Relaxed structures from a DFT study of these cases:
- perovskite CaTiO3 with 1 La for Ca and 1 Ga for Ti in 8 formula units; one quasi-random cell, stress-free
- perovskite LaGaO3; stress-free

They can include metastable forms, forms that only their symmetry keeps from distorting, and reference structures, such as a clean host or a free molecule. Many lattices were held, and may come from another functional. Learned potentials proposed many of the starting structures, and made any amorphous part.

A crystal, started in the perovskite structure (7 Ca, 1 Ga, 1 La, 24 O and 7 Ti atoms), loosely relaxed in PBEsol with the lattice free:
40
Lattice="7.6376 -0.0564 -0.0006 -0.0564 7.6479 0.0002 -0.0006 0.0002 7.6197" pbc="T T T"
Ca 3.887 3.59 0.009
Ca 0.177 3.744 0.031
Ca 0.099 7.436 0.029
Ca 3.908 7.455 0.022
O 3.812 1.587 1.552
O 2.185 3.784 1.621
O 7.541 5.385 1.617
O 5.972 7.602 1.597
Ti 1.911 1.93 1.889
Ti 5.692 1.877 1.873
Ga 1.862 5.711 1.898
Ti 5.643 5.661 1.88
O 1.628 0.021 2.149
O 7.611 2.136 2.249
O 5.372 3.757 2.223
O 3.79 6.014 2.219
Ca 3.615 0.068 3.787
La 7.551 0.055 3.793
O 5.474 1.466 3.813
O 2.269 2.076 3.816
Ca 7.408 3.909 3.793
Ca 3.611 4.034 3.776
O 1.581 5.429 3.84
O 5.989 5.878 3.821
O 7.616 2.136 5.361
O 5.357 3.759 5.396
O 3.761 6.016 5.408
O 1.62 -0.001 5.47
Ti 1.898 1.92 5.733
Ti 5.676 1.889 5.719
Ti 1.886 5.709 5.736
Ti 5.669 5.677 5.744
O 2.193 3.802 5.997
O 7.561 5.369 6.009
O 5.982 7.586 6.027
O 3.806 1.572 6.07
O 1.491 1.723 7.611
O 5.957 2.259 7.617
O 5.275 5.441 7.614
O 2.065 6.047 7.593

A crystal, started in the perovskite structure (7 Ca, 1 Ga, 1 La, 24 O and 7 Ti atoms), loosely relaxed in PBEsol with the lattice free:
40
Lattice="7.6442 0.0013 0.0586 0.0013 7.62 -0.0029 0.0586 -0.0029 7.6443" pbc="T T T"
O 6.045 2.256 0.051
Ca 4.026 3.83 0.16
Ca 0.169 3.854 0.196
O 2.17 3.786 1.537
O 3.86 1.606 1.614
O 3.882 6.022 1.618
O 6.132 0.004 1.716
Ti 1.954 1.945 1.886
Ti 5.745 1.934 1.904
Ga 1.946 5.7 1.894
Ti 5.736 5.702 1.905
O 1.753 0.029 2.222
O 0.022 2.195 2.232
O 5.379 3.798 2.205
O 7.635 5.411 2.276
Ca 3.708 7.592 3.603
La 7.574 7.602 3.746
O 2.232 2.197 3.832
O 5.474 1.542 3.876
Ca 0.232 3.836 3.927
O 2.217 5.432 3.851
O 5.476 6.055 3.877
Ca 3.938 3.841 4.012
O 5.959 3.798 5.37
O 2.267 0.007 5.482
O 7.669 1.62 5.519
O 7.662 5.984 5.52
Ti 1.986 1.928 5.75
Ti 5.765 1.938 5.751
Ti 1.971 5.701 5.754
Ti 5.745 5.731 5.775
O 1.585 3.8 5.946
O 3.858 2.212 6.08
O 3.862 5.397 6.063
O 5.565 7.61 6.172
Ca 7.598 -0.001 7.508
O 1.664 1.602 7.639
O 1.665 6.021 7.612
Ca 3.647 7.602 7.557
O 6.084 5.353 7.682

A crystal, started in the perovskite structure (7 Ca, 1 Ga, 1 La, 24 O and 7 Ti atoms), relaxed in PBEsol with the lattice free:
40
Lattice="7.6474 0.0643 0.0016 0.0643 7.6443 -0.0038 0.0016 -0.0038 7.6187" pbc="T T T"
Ca 0.19 0.169 0
Ca 4.023 0.159 0.004
Ca 0.278 3.967 0.024
Ca 3.969 4.091 0.011
O 6.06 0.073 1.582
O 7.65 2.275 1.587
O 2.276 3.805 1.608
O 3.924 6.075 1.563
Ti 1.986 1.947 1.877
Ti 5.771 1.984 1.86
Ga 1.992 5.734 1.878
Ti 5.775 5.761 1.874
O 1.638 0.037 2.131
O 3.847 1.64 2.22
O 5.457 3.877 2.206
O 7.677 5.504 2.215
O 6.102 1.774 3.801
O 1.652 2.219 3.804
Ca 3.716 3.67 3.779
Ca 7.506 3.772 3.783
O 2.329 5.573 3.824
O 5.578 6.175 3.801
Ca 3.712 7.525 3.758
La 7.659 7.551 3.771
O 3.835 1.629 5.37
O 5.446 3.887 5.378
O 0.048 5.445 5.371
O 1.624 0.017 5.469
Ti 2.001 1.935 5.708
Ti 5.794 1.969 5.739
Ti 2.018 5.734 5.726
Ti 5.797 5.738 5.713
O 6.064 0.073 6.016
O 7.651 2.294 6.021
O 2.285 3.826 5.98
O 3.898 6.079 6.031
O 2.164 1.59 7.598
O 5.337 2.203 7.606
O 6.031 5.396 7.595
O 1.604 5.92 7.575

A crystal, started in the perovskite structure (7 Ca, 1 Ga, 1 La, 24 O and 7 Ti atoms), relaxed in r2SCAN+rVV10 with the lattice free:
40
Lattice="7.6542 0.0536 0.0015 0.0536 7.6503 -0.0039 0.0015 -0.0039 7.633" pbc="T T T"
Ca 4.007 0.146 0.005
Ca 0.183 0.156 0.001
Ca 0.261 3.964 0.026
Ca 3.958 4.081 0.013
O 6.056 0.059 1.586
O 7.656 2.257 1.599
O 2.266 3.808 1.627
O 3.917 6.062 1.577
Ti 1.982 1.95 1.879
Ti 5.764 1.984 1.865
Ga 1.987 5.738 1.881
Ti 5.773 5.765 1.873
O 1.652 0.031 2.118
O 3.849 1.639 2.215
O 5.464 3.868 2.201
O 7.681 5.502 2.202
O 6.091 1.765 3.807
O 1.656 2.204 3.812
Ca 3.719 3.691 3.784
Ca 7.52 3.774 3.787
O 2.307 5.583 3.828
O 5.578 6.153 3.807
Ca 3.717 7.531 3.765
La 7.667 7.561 3.776
O 3.838 1.624 5.389
O 5.45 3.877 5.397
O 0.044 5.446 5.395
O 1.634 0.014 5.494
Ti 1.998 1.938 5.721
Ti 5.786 1.973 5.748
Ti 2.006 5.736 5.736
Ti 5.792 5.747 5.728
O 6.064 0.057 6.025
O 7.655 2.277 6.022
O 2.282 3.825 5.979
O 3.895 6.071 6.032
O 2.165 1.608 7.613
O 5.349 2.195 7.62
O 6.026 5.395 7.609
O 1.619 5.915 7.592

A crystal, started in the perovskite structure (7 Ca, 1 Ga, 1 La, 24 O and 7 Ti atoms), relaxed in LDA with the lattice free:
40
Lattice="7.5695 0.0693 0.0018 0.0693 7.5719 -0.0046 0.0018 -0.0046 7.5464" pbc="T T T"
Ca 3.983 0.167 0.003
Ca 0.281 3.933 0.025
Ca 3.938 4.07 0.011
O 3.887 6.025 1.539
O 6.007 0.071 1.557
O 7.582 2.26 1.565
O 2.269 3.772 1.586
Ti 5.693 1.974 1.846
Ti 1.952 1.934 1.856
Ga 1.979 5.679 1.859
Ti 5.724 5.719 1.852
O 1.63 0.035 2.111
O 3.816 1.618 2.209
O 5.4 3.842 2.194
O 7.609 5.445 2.196
Ca 3.669 3.628 3.745
Ca 7.41 3.738 3.748
Ca 3.666 7.451 3.723
La 7.588 7.486 3.735
O 6.049 1.761 3.764
O 1.634 2.206 3.767
O 2.319 5.518 3.784
O 5.524 6.123 3.765
O 3.808 1.605 5.309
O 5.393 3.848 5.319
O 0.061 5.379 5.316
O 1.618 0.016 5.415
Ti 1.956 1.926 5.66
Ti 5.702 1.966 5.676
Ti 1.991 5.678 5.67
Ti 5.737 5.708 5.663
O 2.285 3.789 5.929
O 6.015 0.067 5.968
O 7.587 2.276 5.969
O 3.869 6.027 5.983
Ca 0.192 0.179 7.545
O 2.154 1.569 7.526
O 5.276 2.189 7.533
O 5.979 5.33 7.523
O 1.585 5.868 7.505

A crystal, started in the perovskite structure (LaGaO3), loosely relaxed in PBEsol with the lattice free:
{"group": "Imma", "cell": {"a": 5.47, "b": 7.74, "c": 5.535}, "sites": [["Ga", "4b", 0, 0, 0.5], ["La", "4e", 0, 0.25, 0.9926], ["O", "4e", 0, 0.25, 0.421], ["O", "8g", 0.25, 0.0436, 0.75]]}

A crystal, started in the perovskite structure (LaGaO3), relaxed in PBEsol with the lattice free:
{"group": "Pnma", "cell": {"a": 5.503, "b": 7.773, "c": 5.502}, "sites": [["Ga", "4a", 0, 0, 0], ["La", "4c", 0.0291, 0.75, 0.507], ["O", "4c", 0.0125, 0.25, 0.9257], ["O", "8d", 0.2193, 0.0401, 0.28]]}

A crystal, started in the perovskite structure (LaGaO3), relaxed in r2SCAN+rVV10 with the lattice free:
{"group": "Pnma", "cell": {"a": 5.49, "b": 7.766, "c": 5.516}, "sites": [["Ga", "4a", 0, 0, 0], ["La", "4c", 0.0199, 0.25, 0.4948], ["O", "4c", 0.0083, 0.75, 0.0699], ["O", "8d", 0.2263, 0.5374, 0.7268]]}

A crystal, started in the perovskite structure (LaGaO3), relaxed in LDA with the lattice free:
{"group": "Pnma", "cell": {"a": 5.441, "b": 7.693, "c": 5.463}, "sites": [["Ga", "4a", 0, 0, 0], ["La", "4c", 0.0243, 0.25, 0.494], ["O", "4c", 0.01, 0.75, 0.0719], ["O", "8d", 0.2234, 0.5388, 0.724]]}
